Relaxed crystal structures

CsIO3 (I4cm), relaxed in r2SCAN:
{"group": "I4cm", "cell": {"a": 9.361, "c": 9.405}, "sites": [["Cs", "4a", 0, 0, 0], ["Cs", "4b", 0.5, 0, -0.0031], ["I", "8c", 0.2379, 0.7379, 0.2399], ["O", "8c", 0.2559, 0.7559, 0.0488], ["O", "16d", 0.0458, 0.7547, 0.2577]]}

PbSeO3 (P41), relaxed in r2SCAN:
{"group": "P4_1", "cell": {"a": 5.184, "c": 12.04}, "sites": [["Pb", "4a", 0.2471, 0.2415, 0], ["Se", "4a", 0.2365, 0.2579, 0.491], ["O", "4a", 0.3569, 0.025, 0.5746], ["O", "4a", 0.9319, 0.1475, 0.4521], ["O", "4a", 0.1453, 0.4915, 0.5813]]}

PbTeO3 (P21/c), relaxed in r2SCAN:
{"group": "P2_1/c", "cell": {"a": 9.924, "b": 7.595, "c": 10.57, "beta": 111.67}, "sites": [["Pb", "4e", -0.0254, 0.0831, 0.1926], ["Pb", "4e", 0.3666, 0.6781, 0.8001], ["Te", "4e", 0.1938, 0.4982, 0.0563], ["Te", "4e", 0.3718, 0.1534, 0.8883], ["O", "4e", 0.0998, 0.6637, 0.1348], ["O", "4e", 0.1707, 0.1923, 0.8007], ["O", "4e", 0.1462, 0.6063, 0.8838], ["O", "4e", 0.3479, 0.582, 0.4342], ["O", "4e", 0.3932, 0.2615, 0.0529], ["O", "4e", 0.3762, 0.5987, 0.1516]]}

SrTeO3 (P21/c), no spin, relaxed in r2SCAN:
{"group": "P2_1/c", "cell": {"a": 9.734, "b": 8.034, "c": 9.152, "beta": 107.01}, "sites": [["Sr", "4e", -0.0315, 0.1791, 0.1753], ["Sr", "4e", 0.3918, 0.661, 0.7629], ["Te", "4e", 0.2062, 0.4838, 0.042], ["Te", "4e", 0.3283, 0.104, 0.9302], ["O", "4e", 0.1262, 0.6801, 0.0952], ["O", "4e", 0.1271, 0.1198, 0.8673], ["O", "4e", 0.1675, 0.5302, 0.8327], ["O", "4e", 0.3331, 0.6279, 0.4519], ["O", "4e", 0.3699, 0.1548, 0.136], ["O", "4e", 0.3983, 0.5435, 0.1124]]}
